Relaxed surfaces of Fe7Si4O16 (P21/c)

Miller indices refer to the conventional cell with roughly a = 12.0 Å, b = 4.9 Å, c = 10.4 Å, beta = 90.9°. A slab's termination, or an adsorbate's site, needn't be the most stable one. Unless it was free, the lattice is the bulk crystal's, which may come from another functional.

A (100) slab with H added as an adsorbate (28 Fe, 1 H, 64 O and 16 Si atoms, net moment 1 μB), relaxed in r2SCAN+U with the first 32 atoms held:
109
Lattice="9.6883 0 0 0 10.3198 0 0 0 25.5592" pbc="T T F"
O 3.395 1.889 5.913
O 8.232 1.89 5.916
O 3.861 7.049 5.912
O 8.706 7.05 5.913
Si 2.662 0.919 6.965
Si 7.505 0.917 6.969
O 4.096 4.517 7.007
O 8.937 4.517 7.006
Si 4.592 6.078 6.964
Si 9.437 6.078 6.965
O 3.157 9.677 7.007
O 8.007 9.677 7.009
O 1.049 1.035 7.057
O 5.892 1.028 7.065
Fe 4.661 2.65 7.112
Fe 9.503 2.652 7.112
O 1.361 6.191 7.057
O 6.205 6.195 7.059
Fe 2.593 7.811 7.109
Fe 7.439 7.811 7.112
O 3.441 1.545 8.349
Fe 2.428 4.974 8.345
Fe 7.272 4.975 8.345
O 3.812 6.704 8.346
O 8.657 6.704 8.348
Fe 9.673 10.134 8.346
O 8.286 1.543 8.352
Fe 4.824 10.133 8.352
O 0.999 3.274 8.665
O 5.844 3.273 8.666
O 1.409 8.432 8.666
O 6.257 8.437 8.67
O 8.381 4.052 9.92
O 1.359 0.333 9.986
O 6.198 0.337 9.989
Si 0.313 4.006 9.964
Si 5.174 3.989 9.978
O 3.549 4.072 9.957
O 1.011 5.497 9.983
O 5.89 5.478 10.024
Fe 4.784 7.277 10.041
Si 2.068 9.173 9.974
O 3.696 9.238 9.975
Si 6.916 9.183 9.98
O 8.544 9.247 9.991
Fe 2.457 2.103 10.057
Fe 7.317 2.102 10.059
Fe 9.61 7.275 10.069
O 5.837 3.224 11.262
O 0.977 3.265 11.266
O 1.392 8.423 11.266
O 6.248 8.429 11.272
Fe 2.409 4.993 11.479
Fe 7.228 5.015 11.504
Fe 4.815 10.137 11.539
Fe 9.682 10.161 11.554
O 3.413 1.544 11.801
O 8.248 1.51 11.814
O 3.826 6.723 11.761
O 8.663 6.8 11.873
O 8.539 4.483 12.943
Fe 0.012 2.732 13.026
Fe 4.878 2.673 12.999
O 3.808 4.469 12.987
O 1.268 5.867 13.035
Fe 2.323 7.841 13.003
Fe 7.188 7.877 13.021
O 5.961 0.688 13.101
O 1.098 0.799 13.075
Si 2.723 0.807 13.101
Si 7.588 0.783 13.124
O 6.106 5.942 13.125
Si 9.332 5.919 13.083
Si 4.486 5.968 13.054
O 3.402 9.627 13.069
O 8.339 9.634 13.175
O 3.403 1.504 14.417
O 8.219 1.555 14.426
O 3.775 6.653 14.361
O 8.742 6.503 14.502
Fe 2.418 4.843 14.558
O 5.781 3.262 14.714
O 0.805 3.629 14.685
Fe 7.177 4.964 14.693
O 1.301 8.319 14.705
O 6.208 8.397 14.72
Fe 4.788 10.134 14.711
Fe -0.001 10.171 14.778
Fe 4.966 7.274 15.922
Fe 6.974 2.144 15.961
O 8.177 3.759 16.031
O 3.389 3.869 15.998
Fe 0.027 7.365 15.97
O 3.725 8.864 15.969
O 1.56 0.132 16.065
O 6.434 0.274 16.066
Fe 2.283 2.018 16.092
Si 4.996 3.902 16.096
O 5.56 5.444 16.062
Si 2.117 8.927 16.08
O 8.536 8.903 16.086
Si 6.924 9.036 16.13
Si 0.1 3.782 16.165
O 0.477 5.409 16.616
O 0.811 2.775 17.145
O 5.693 2.902 17.147
O 1.433 7.913 17.136
O 6.173 8.069 17.166
H 1.066 5.479 17.379

A (100) slab with H added as an adsorbate (28 Fe, 1 H, 64 O and 16 Si atoms, net moment 1 μB), relaxed in r2SCAN+U with the first 32 atoms held:
109
Lattice="9.6883 0 0 0 10.3198 0 0 0 25.5592" pbc="T T F"
O 3.395 1.889 5.913
O 8.232 1.89 5.916
O 3.861 7.049 5.912
O 8.706 7.05 5.913
Si 2.662 0.919 6.965
Si 7.505 0.917 6.969
O 4.096 4.517 7.007
O 8.937 4.517 7.006
Si 4.592 6.078 6.964
Si 9.437 6.078 6.965
O 3.157 9.677 7.007
O 8.007 9.677 7.009
O 1.049 1.035 7.057
O 5.892 1.028 7.065
Fe 4.661 2.65 7.112
Fe 9.503 2.652 7.112
O 1.361 6.191 7.057
O 6.205 6.195 7.059
Fe 2.593 7.811 7.109
Fe 7.439 7.811 7.112
O 3.441 1.545 8.349
Fe 2.428 4.974 8.345
Fe 7.272 4.975 8.345
O 3.812 6.704 8.346
O 8.657 6.704 8.348
Fe 9.673 10.134 8.346
O 8.286 1.543 8.352
Fe 4.824 10.133 8.352
O 0.999 3.274 8.665
O 5.844 3.273 8.666
O 1.409 8.432 8.666
O 6.257 8.437 8.67
O 1.37 0.328 9.997
O 6.22 0.33 9.994
Fe 2.467 2.109 10.043
Si 0.332 4.01 9.976
Si 5.18 4.014 9.973
O 3.552 4.082 9.967
O 8.394 4.079 9.971
O 1.038 5.493 9.996
O 5.892 5.493 9.993
Fe 4.787 7.268 10.047
Si 2.076 9.162 9.975
O 3.703 9.229 9.964
Si 6.926 9.167 9.977
O 8.551 9.222 9.966
Fe 7.317 2.106 10.052
Fe 9.621 7.262 10.071
O 0.996 3.263 11.274
O 5.848 3.262 11.266
O 1.405 8.406 11.263
O 6.257 8.411 11.266
Fe 2.415 4.982 11.521
Fe 7.269 4.979 11.535
Fe 4.845 10.149 11.514
Fe 9.683 10.147 11.521
O 3.426 1.573 11.771
O 8.269 1.559 11.783
O 3.829 6.707 11.789
O 8.696 6.722 11.867
Fe 0.047 2.698 13.012
Fe 4.908 2.695 12.996
O 3.803 4.462 13.039
Fe 2.362 7.863 13.021
Fe 7.217 7.863 13.009
O 8.314 9.64 13.036
O 3.469 9.653 13.019
O 5.976 0.743 13.071
O 1.13 0.769 13.072
Si 2.755 0.81 13.053
Si 7.604 0.799 13.074
O 8.626 4.448 13.066
O 1.288 5.842 13.141
Si 4.509 5.95 13.072
O 6.134 5.885 13.086
Si 9.348 5.924 13.144
O 3.413 1.54 14.372
O 8.249 1.539 14.39
O 3.841 6.65 14.393
O 8.693 6.56 14.504
O 1.426 8.512 14.648
O 5.841 3.268 14.725
Fe 2.449 4.923 14.658
Fe 7.239 4.973 14.728
O 6.249 8.436 14.684
Fe 0.055 10.133 14.695
Fe 4.821 10.136 14.672
O 1.016 3.274 14.768
Fe 7.039 2.132 15.935
Fe 5.043 7.32 15.93
O 6.393 0.322 16.031
Fe 2.284 2.056 15.967
O 8.32 3.731 16.046
O 3.453 3.76 16.039
Fe 0.031 7.391 16.034
O 3.816 8.894 15.957
O 8.589 9.138 15.979
O 1.746 0.241 16.112
Si 5.073 3.889 16.118
O 5.578 5.443 16.08
Si 2.191 8.968 16.071
Si 6.993 9.112 16.069
Si 0.228 3.702 16.183
O 0.814 5.288 16.399
O 1.539 7.968 17.131
O 6.317 8.096 17.118
O 0.965 2.729 17.204
O 5.804 2.915 17.164
H 1.341 5.442 17.197

A (100) slab with H added as an adsorbate (28 Fe, 1 H, 64 O and 16 Si atoms, net moment 1 μB), relaxed in r2SCAN+U with the first 32 atoms held:
109
Lattice="9.6883 0 0 0 10.3198 0 0 0 25.5592" pbc="T T F"
O 3.395 1.889 5.913
O 8.232 1.89 5.916
O 3.861 7.049 5.912
O 8.706 7.05 5.913
Si 2.662 0.919 6.965
Si 7.505 0.917 6.969
O 4.096 4.517 7.007
O 8.937 4.517 7.006
Si 4.592 6.078 6.964
Si 9.437 6.078 6.965
O 3.157 9.677 7.007
O 8.007 9.677 7.009
O 1.049 1.035 7.057
O 5.892 1.028 7.065
Fe 4.661 2.65 7.112
Fe 9.503 2.652 7.112
O 1.361 6.191 7.057
O 6.205 6.195 7.059
Fe 2.593 7.811 7.109
Fe 7.439 7.811 7.112
O 3.441 1.545 8.349
Fe 2.428 4.974 8.345
Fe 7.272 4.975 8.345
O 3.812 6.704 8.346
O 8.657 6.704 8.348
Fe 9.673 10.134 8.346
O 8.286 1.543 8.352
Fe 4.824 10.133 8.352
O 0.999 3.274 8.665
O 5.844 3.273 8.666
O 1.409 8.432 8.666
O 6.257 8.437 8.67
O 1.371 0.338 9.97
O 6.205 0.333 9.995
Si 0.327 4.012 9.967
Si 5.174 4.001 9.978
O 3.548 4.074 9.969
O 8.389 4.066 9.957
O 1.033 5.495 9.975
O 5.875 5.488 10.003
Fe 9.628 7.275 10.043
Si 2.076 9.177 9.967
O 3.704 9.228 9.974
Si 6.92 9.175 9.98
O 8.547 9.25 9.983
Fe 2.467 2.107 10.053
Fe 7.316 2.102 10.055
Fe 4.776 7.265 10.062
O 1 3.262 11.259
O 5.835 3.251 11.278
O 1.399 8.433 11.259
O 6.255 8.428 11.281
Fe 2.41 4.978 11.516
Fe 7.243 4.989 11.514
Fe 4.835 10.147 11.535
Fe 0.005 10.161 11.532
O 3.439 1.541 11.783
O 8.262 1.523 11.791
O 3.838 6.717 11.831
O 8.635 6.734 11.762
O 1.133 0.764 13.047
Fe 0.071 2.716 13.017
Fe 4.895 2.693 13.025
O 8.617 4.48 13.006
O 1.257 5.915 12.99
Si 9.326 5.965 13.032
Fe 2.345 7.854 12.982
Fe 7.195 7.863 13.024
O 5.981 0.728 13.109
Si 2.756 0.802 13.079
Si 7.609 0.798 13.103
O 3.783 4.445 13.058
Si 4.493 5.925 13.106
O 6.117 5.889 13.116
O 3.451 9.629 13.069
O 8.331 9.635 13.135
O 3.44 1.522 14.392
O 8.27 1.558 14.396
O 8.672 6.668 14.364
O 3.817 6.585 14.458
O 1.06 3.426 14.643
Fe 2.343 5.037 14.651
Fe 7.304 4.99 14.689
O 1.37 8.282 14.689
O 6.23 8.422 14.744
Fe 0.003 10.079 14.712
Fe 4.839 10.154 14.715
O 5.822 3.29 14.785
Fe 2.183 1.962 15.934
O 1.533 0.115 15.992
Fe 7.128 2.151 15.959
O 8.366 3.751 15.977
Fe 0.126 7.274 15.97
Fe 5.019 7.335 15.962
O 3.757 8.912 15.962
O 6.532 0.306 16.068
Si 0.298 3.893 16.083
O 0.737 5.469 16.115
O 5.734 5.516 16.114
Si 2.141 8.931 16.065
O 8.592 8.855 16.068
Si 6.998 9.054 16.14
O 3.565 3.992 16.233
Si 5.244 3.974 16.203
O 1.067 2.983 17.148
H 3.094 4.007 17.085
O 1.469 7.967 17.149
O 5.929 2.97 17.235
O 6.207 8.139 17.199

A (100) slab with H added as an adsorbate (28 Fe, 1 H, 64 O and 16 Si atoms, net moment 1 μB), relaxed in r2SCAN+U with the first 32 atoms held:
109
Lattice="9.6883 0 0 0 10.3198 0 0 0 25.5592" pbc="T T F"
O 3.395 1.889 5.913
O 8.232 1.89 5.916
O 3.861 7.049 5.912
O 8.706 7.05 5.913
Si 2.662 0.919 6.965
Si 7.505 0.917 6.969
O 4.096 4.517 7.007
O 8.937 4.517 7.006
Si 4.592 6.078 6.964
Si 9.437 6.078 6.965
O 3.157 9.677 7.007
O 8.007 9.677 7.009
O 1.049 1.035 7.057
O 5.892 1.028 7.065
Fe 4.661 2.65 7.112
Fe 9.503 2.652 7.112
O 1.361 6.191 7.057
O 6.205 6.195 7.059
Fe 2.593 7.811 7.109
Fe 7.439 7.811 7.112
O 3.441 1.545 8.349
Fe 2.428 4.974 8.345
Fe 7.272 4.975 8.345
O 3.812 6.704 8.346
O 8.657 6.704 8.348
Fe 9.673 10.134 8.346
O 8.286 1.543 8.352
Fe 4.824 10.133 8.352
O 0.999 3.274 8.665
O 5.844 3.273 8.666
O 1.409 8.432 8.666
O 6.257 8.437 8.67
O 1.365 0.33 9.984
O 6.219 0.334 9.987
Fe 2.458 2.11 10.036
Si 0.331 4.012 9.977
Si 5.175 4.013 9.972
O 3.549 4.08 9.966
O 8.391 4.079 9.971
O 1.041 5.492 9.987
O 5.887 5.493 9.986
Fe 4.787 7.268 10.047
Fe 9.632 7.27 10.046
Si 2.077 9.17 9.972
O 3.705 9.23 9.962
Si 6.929 9.174 9.975
O 8.555 9.239 9.975
Fe 7.318 2.107 10.055
O 0.987 3.27 11.283
O 5.838 3.268 11.275
O 1.41 8.421 11.269
O 6.267 8.423 11.273
Fe 2.413 4.982 11.523
Fe 7.26 4.989 11.525
Fe 4.842 10.146 11.515
Fe 0.006 10.161 11.534
O 3.419 1.525 11.726
O 8.276 1.555 11.788
O 3.828 6.705 11.777
O 8.683 6.708 11.784
Si 2.777 0.801 13.047
Fe 0.063 2.721 13.046
Fe 4.888 2.698 12.994
Fe 2.355 7.861 13.005
Fe 7.215 7.879 13.004
O 3.453 9.622 13.034
O 5.985 0.724 13.068
O 1.148 0.773 13.088
Si 7.609 0.807 13.081
O 3.779 4.477 13.061
O 8.623 4.484 13.081
O 1.276 5.882 13.103
O 6.117 5.901 13.08
Si 4.488 5.957 13.076
Si 9.337 5.962 13.085
O 8.332 9.651 13.085
O 3.535 1.524 14.305
O 8.248 1.559 14.396
O 3.825 6.697 14.383
O 8.669 6.709 14.388
O 5.837 3.304 14.717
Fe 2.382 4.988 14.712
Fe 7.217 5.022 14.695
O 1.381 8.42 14.71
O 6.235 8.439 14.708
Fe 0.024 10.194 14.718
Fe 4.843 10.152 14.681
O 0.96 3.275 14.825
Fe 2.381 2.107 15.939
Fe 7.026 2.175 15.923
Fe 5.008 7.338 15.933
Fe 0.147 7.365 15.943
O 1.65 0.285 16.047
O 8.255 3.813 16.022
O 3.449 3.861 16.023
O 3.774 8.943 15.99
O 8.614 8.964 16.004
O 6.496 0.311 16.056
Si 5.061 3.937 16.099
Si 0.167 3.968 16.088
O 0.695 5.5 16.118
O 5.59 5.488 16.069
Si 2.16 9.057 16.091
Si 7.001 9.073 16.093
O 5.773 2.944 17.148
O 6.27 8.106 17.148
O 1.433 8.091 17.153
O 0.81 3.061 17.324
H 0.909 3.431 18.204

A (100) slab (28 Fe, 64 O and 16 Si atoms), relaxed in r2SCAN+U with the first 32 atoms held:
108
Lattice="9.6883 0 0 0 10.3198 0 0 0 25.5592" pbc="T T F"
O 3.395 1.889 5.913
O 8.232 1.89 5.916
O 3.861 7.049 5.912
O 8.706 7.05 5.913
Si 2.662 0.919 6.965
Si 7.505 0.917 6.969
O 4.096 4.517 7.007
O 8.937 4.517 7.006
Si 4.592 6.078 6.964
Si 9.437 6.078 6.965
O 3.157 9.677 7.007
O 8.007 9.677 7.009
O 1.049 1.035 7.057
O 5.892 1.028 7.065
Fe 4.661 2.65 7.112
Fe 9.503 2.652 7.112
O 1.361 6.191 7.057
O 6.205 6.195 7.059
Fe 2.593 7.811 7.109
Fe 7.439 7.811 7.112
O 3.441 1.545 8.349
Fe 2.428 4.974 8.345
Fe 7.272 4.975 8.345
O 3.812 6.704 8.346
O 8.657 6.704 8.348
Fe 9.673 10.134 8.346
O 8.286 1.543 8.352
Fe 4.824 10.133 8.352
O 0.999 3.274 8.665
O 5.844 3.273 8.666
O 1.409 8.432 8.666
O 6.257 8.437 8.67
O 1.368 0.331 9.985
O 6.212 0.332 9.992
Fe 2.466 2.106 10.049
Si 0.332 4.012 9.973
Si 5.176 4.011 9.973
O 3.549 4.077 9.97
O 8.393 4.078 9.97
O 1.043 5.491 9.986
O 5.887 5.491 9.985
Fe 4.789 7.266 10.048
Fe 9.632 7.266 10.049
Si 2.078 9.17 9.973
O 3.705 9.235 9.971
Si 6.924 9.173 9.978
O 8.551 9.238 9.973
Fe 7.311 2.106 10.051
O 0.995 3.261 11.27
O 5.839 3.262 11.271
O 1.415 8.42 11.271
O 6.26 8.42 11.273
Fe 2.417 4.983 11.526
Fe 7.261 4.984 11.526
Fe 4.838 10.142 11.529
Fe 9.682 10.143 11.527
O 3.417 1.543 11.782
O 8.261 1.545 11.785
O 3.839 6.704 11.782
O 8.682 6.704 11.783
Fe 0.044 2.7 13.005
Fe 4.888 2.7 13.005
Fe 2.366 7.859 13.005
Fe 7.211 7.859 13.006
O 1.126 0.729 13.083
O 5.97 0.729 13.085
Si 2.753 0.795 13.08
Si 7.598 0.795 13.082
O 3.79 4.474 13.067
O 8.634 4.474 13.068
O 1.285 5.888 13.083
O 6.129 5.888 13.084
Si 4.501 5.954 13.08
Si 9.346 5.954 13.08
O 3.464 9.634 13.068
O 8.308 9.635 13.069
O 3.421 1.534 14.386
O 8.265 1.534 14.388
O 3.834 6.693 14.386
O 8.678 6.693 14.386
O 1.02 3.262 14.707
O 5.864 3.262 14.707
Fe 2.405 4.991 14.707
Fe 7.25 4.991 14.707
O 1.39 8.421 14.707
O 6.234 8.421 14.707
Fe 0.005 10.151 14.708
Fe 4.849 10.151 14.708
Fe 2.238 2.155 15.944
Fe 7.082 2.155 15.944
Fe 0.172 7.315 15.944
Fe 5.017 7.315 15.944
O 1.673 0.289 16.046
O 6.517 0.289 16.048
O 3.471 3.774 15.996
O 8.315 3.773 15.997
O 0.737 5.449 16.049
O 5.582 5.449 16.047
O 3.783 8.933 15.996
O 8.627 8.933 15.996
Si 0.24 3.888 16.089
Si 5.084 3.888 16.089
Si 2.171 9.047 16.089
Si 7.015 9.048 16.089
O 0.971 2.916 17.141
O 5.814 2.917 17.142
O 1.44 8.077 17.142
O 6.284 8.076 17.142
